Relaxed crystal structures

MgSb2Te4 (R-3m), relaxed in r2SCAN+rVV10:
{"group": "R-3m", "cell": {"a": 4.28, "c": 41.255}, "sites": [["Mg", "3a", 0, 0, 0], ["Sb", "6c", 0, 0, 0.4224], ["Te", "6c", 0, 0, 0.1295], ["Te", "6c", 0, 0, 0.2936]]}

K2MgTe2 (Ibam), relaxed in r2SCAN+rVV10:
{"group": "Ibam", "cell": {"a": 7.507, "b": 14.108, "c": 6.974}, "sites": [["Mg", "4a", 0, 0, 0.25], ["K", "8j", 0.1703, 0.3563, 0], ["Te", "8j", 0.2052, 0.1099, 0]]}

MgGe3Te4 (R3m), relaxed in r2SCAN+rVV10:
{"group": "R3m", "cell": {"a": 8.371, "c": 10.562}, "sites": [["Mg", "3a", 0, 0, 0.005], ["Ge", "9b", 0.5016, 0.4984, 0.0236], ["Te", "3a", 0, 0, 0.4953], ["Te", "9b", 0.498, 0.502, 0.4959]]}

Mg3GeTe4 (R-3m), relaxed in r2SCAN+rVV10:
{"group": "R-3m", "cell": {"a": 4.205, "c": 41.118}, "sites": [["Ge", "3a", 0, 0, 0], ["Mg", "3b", 0, 0, 0.5], ["Mg", "6c", 0, 0, 0.4169], ["Te", "6c", 0, 0, 0.2911], ["Te", "6c", 0, 0, 0.1251]]}

MgTe (P63/mmc), relaxed in r2SCAN+rVV10:
{"group": "P6_3/mmc", "cell": {"a": 4.192, "c": 6.838}, "sites": [["Mg", "2a", 0, 0, 0], ["Te", "2c", "1/3", "2/3", 0.25]]}

Tl2MgTe2 (Ibam), relaxed in r2SCAN+rVV10:
{"group": "Ibam", "cell": {"a": 7.181, "b": 13.88, "c": 6.901}, "sites": [["Mg", "4a", 0, 0, 0.25], ["Tl", "8j", 0.1719, 0.3565, 0], ["Te", "8j", 0.2117, 0.1157, 0]]}

Na2MgTe2 (Ibam), relaxed in r2SCAN+rVV10:
{"group": "Ibam", "cell": {"a": 7.448, "b": 12.381, "c": 6.628}, "sites": [["Mg", "4a", 0, 0, 0.25], ["Na", "8j", 0.1459, 0.3646, 0], ["Te", "8j", 0.227, 0.1187, 0]]}

MgSn3Te4 (R3m), relaxed in r2SCAN+rVV10:
{"group": "R3m", "cell": {"a": 4.479, "c": 45.59}, "sites": [["Mg", "3a", 0, 0, 0.6911], ["Sn", "3a", 0, 0, 0.4529], ["Sn", "3a", 0, 0, 0.8682], ["Sn", "3a", 0, 0, 0.2838], ["Te", "3a", 0, 0, 0.0013], ["Te", "3a", 0, 0, 0.7522], ["Te", "3a", 0, 0, 0.1663], ["Te", "3a", 0, 0, 0.5819]]}

MgZrTe2 (P63/mmc), relaxed in r2SCAN+rVV10:
{"group": "P6_3/mmc", "cell": {"a": 3.918, "c": 14.947}, "sites": [["Mg", "2a", 0, 0, 0], ["Zr", "2d", "2/3", "1/3", 0.25], ["Te", "4f", "1/3", "2/3", 0.1227]]}

MgAs2Te4 (R-3m), relaxed in r2SCAN+rVV10:
{"group": "R-3m", "cell": {"a": 4.106, "c": 40.143}, "sites": [["Mg", "3a", 0, 0, 0], ["As", "6c", 0, 0, 0.423], ["Te", "6c", 0, 0, 0.1276], ["Te", "6c", 0, 0, 0.2904]]}

MgSn4Te5 (I4/m), relaxed in r2SCAN+rVV10:
{"group": "I4/m", "cell": {"a": 9.887, "c": 6.289}, "sites": [["Mg", "2a", 0, 0, 0], ["Sn", "8h", 0.2018, 0.3992, 0], ["Te", "2b", 0, 0, 0.5], ["Te", "8h", 0.2877, 0.0957, 0]]}

MgGe4Te5 (R-3m), relaxed in r2SCAN+rVV10:
{"group": "R-3m", "cell": {"a": 4.211, "c": 51.364}, "sites": [["Mg", "3a", 0, 0, 0], ["Ge", "6c", 0, 0, 0.1998], ["Ge", "6c", 0, 0, 0.4006], ["Te", "3b", 0, 0, 0.5], ["Te", "6c", 0, 0, 0.1001], ["Te", "6c", 0, 0, 0.3003]]}
